Relaxed crystal structures

CsCu2TaTe2S2 (Ama2), relaxed in r2SCAN+rVV10:
{"group": "Ama2", "cell": {"a": 8.009, "b": 19.401, "c": 5.785}, "sites": [["Cu", "4a", 0, 0, 0.028], ["Cu", "4b", 0.25, 0.0996, 0.5], ["Ta", "4b", 0.25, 0.105, 0.0158], ["Cs", "4b", 0.75, 0.1967, 0.2496], ["Te", "8c", 0.5163, 0.1062, 0.7507], ["S", "4b", 0.25, 0.0063, 0.2413], ["S", "4b", 0.25, 0.196, 0.2592]]}

Cs2Cu2HgSeS2 (Cmcm), relaxed in r2SCAN+rVV10:
{"group": "Cmcm", "cell": {"a": 12.427, "b": 6.993, "c": 11.186}, "sites": [["Cs", "8e", 0.3333, 0, 0], ["Cu", "8g", 0.1666, 0.8432, 0.25], ["Hg", "4c", 0, 0.277, 0.25], ["Se", "4c", 0, 0.6823, 0.25], ["S", "8g", 0.1851, 0.1595, 0.25]]}

Cs2Cu2HgSeS2 (Pmma), relaxed in r2SCAN+rVV10:
{"group": "Pmma", "cell": {"a": 15.99, "b": 4.892, "c": 7.158}, "sites": [["Hg", "2a", 0, 0, 0], ["Se", "2e", 0.25, 0, 0.8214], ["S", "4i", 0.0721, 0, 0.286], ["Cu", "4i", 0.168, 0, 0.0775], ["Cs", "4j", 0.109, 0.5, 0.6318]]}

Rb2Cu2ZnSeS2 (Pnma), relaxed in r2SCAN+rVV10:
{"group": "Pnma", "cell": {"a": 17.992, "b": 3.994, "c": 12.41}, "sites": [["Zn", "4c", 0.1655, 0.25, 0.5817], ["Se", "4c", 0.1484, 0.75, 0.4569], ["S", "4c", 0.2958, 0.25, 0.6403], ["S", "4c", 0.0748, 0.25, 0.7235], ["Cu", "4c", 0.2547, 0.75, 0.5861], ["Cu", "4c", 0.0908, 0.75, 0.6384], ["Rb", "4c", 0.2989, 0.25, 0.355], ["Rb", "4c", 0.0777, 0.25, 0.2513]]}

K2AgCu2SeS2 (Cmcm), relaxed in r2SCAN+rVV10:
{"group": "Cmcm", "cell": {"a": 12.211, "b": 6.825, "c": 9.704}, "sites": [["K", "8e", 0.3348, 0, 0], ["Cu", "8g", 0.168, 0.848, 0.25], ["Ag", "4c", 0, 0.3064, 0.25], ["Se", "4c", 0, 0.6885, 0.25], ["S", "8g", 0.1824, 0.1677, 0.25]]}

CsCu2NbSe2S2 (P-4), relaxed in r2SCAN+rVV10:
{"group": "P-4", "cell": {"a": 13.17, "c": 5.613}, "sites": [["Nb", "4h", 0.2538, 0.1603, -0.002], ["Cu", "4h", 0.2459, 0.1573, 0.4897], ["Cu", "4h", 0.1984, 0.9554, -0.0016], ["S", "4h", 0.1305, 0.0822, 0.2304], ["S", "4h", 0.3675, 0.2353, 0.2489], ["Se", "4h", 0.3279, 1.0316, 0.7403], ["Se", "4h", 0.168, 0.2844, 0.7469], ["Cs", "4h", 0.541, 0.2115, 0.7397]]}

RbCu2NbSe2S2 (P-4), relaxed in r2SCAN+rVV10:
{"group": "P-4", "cell": {"a": 12.758, "c": 5.593}, "sites": [["Nb", "4h", 0.2623, 0.1649, 0.999], ["Cu", "4h", 0.2542, 0.1615, 0.491], ["Cu", "4h", 0.2042, 0.9535, 0.9988], ["S", "4h", 0.1346, 0.0844, 0.2317], ["S", "4h", 0.3796, 0.2431, 0.2501], ["Se", "4h", 0.3389, 0.0318, 0.7415], ["Se", "4h", 0.174, 0.2933, 0.7475], ["Rb", "4h", 0.5435, 0.2152, 0.7383]]}

RbCu2NbSe2S2 (Ama2), relaxed in r2SCAN+rVV10:
{"group": "Ama2", "cell": {"a": 7.573, "b": 18.619, "c": 5.595}, "sites": [["Cu", "4a", 0, 0, 0.01], ["Cu", "4b", 0.25, 0.104, 0.5057], ["Nb", "4b", 0.25, 0.1103, 0.0126], ["Rb", "4b", 0.75, 0.1849, 0.2588], ["Se", "8c", 0.5103, 0.1068, 0.7592], ["S", "4b", 0.25, 0.0067, 0.247], ["S", "4b", 0.25, 0.2056, 0.2668]]}

CsCu2NbSe2S2 (Cc), relaxed in r2SCAN+rVV10:
{"group": "Cc", "cell": {"a": 5.611, "b": 19.224, "c": 7.666, "beta": 89.58}, "sites": [["Cu", "4a", 0.01, 0.0013, 0], ["Cu", "4a", 0.5353, 0.1045, 0.2437], ["Nb", "4a", 0.0348, 0.1068, 0.2498], ["Cs", "4a", 0.2838, 0.1876, 0.7579], ["Se", "4a", 0.7789, 0.105, 0.5071], ["S", "4a", 0.7925, 0.1026, 0.0086], ["Se", "4a", 0.2801, 0.0012, 0.249], ["S", "4a", 0.288, 0.1997, 0.2458]]}

CsCu2NbSe2S2 (Ama2), relaxed in r2SCAN+rVV10:
{"group": "Ama2", "cell": {"a": 7.642, "b": 19.117, "c": 5.63}, "sites": [["Cu", "4a", 0, 0, 0.01], ["Cu", "4b", 0.25, 0.1005, 0.5027], ["Nb", "4b", 0.25, 0.1068, 0.01], ["Cs", "4b", 0.75, 0.1868, 0.2591], ["Se", "8c", 0.5074, 0.1035, 0.7573], ["S", "4b", 0.25, 0.0061, 0.243], ["S", "4b", 0.25, 0.1992, 0.2646]]}
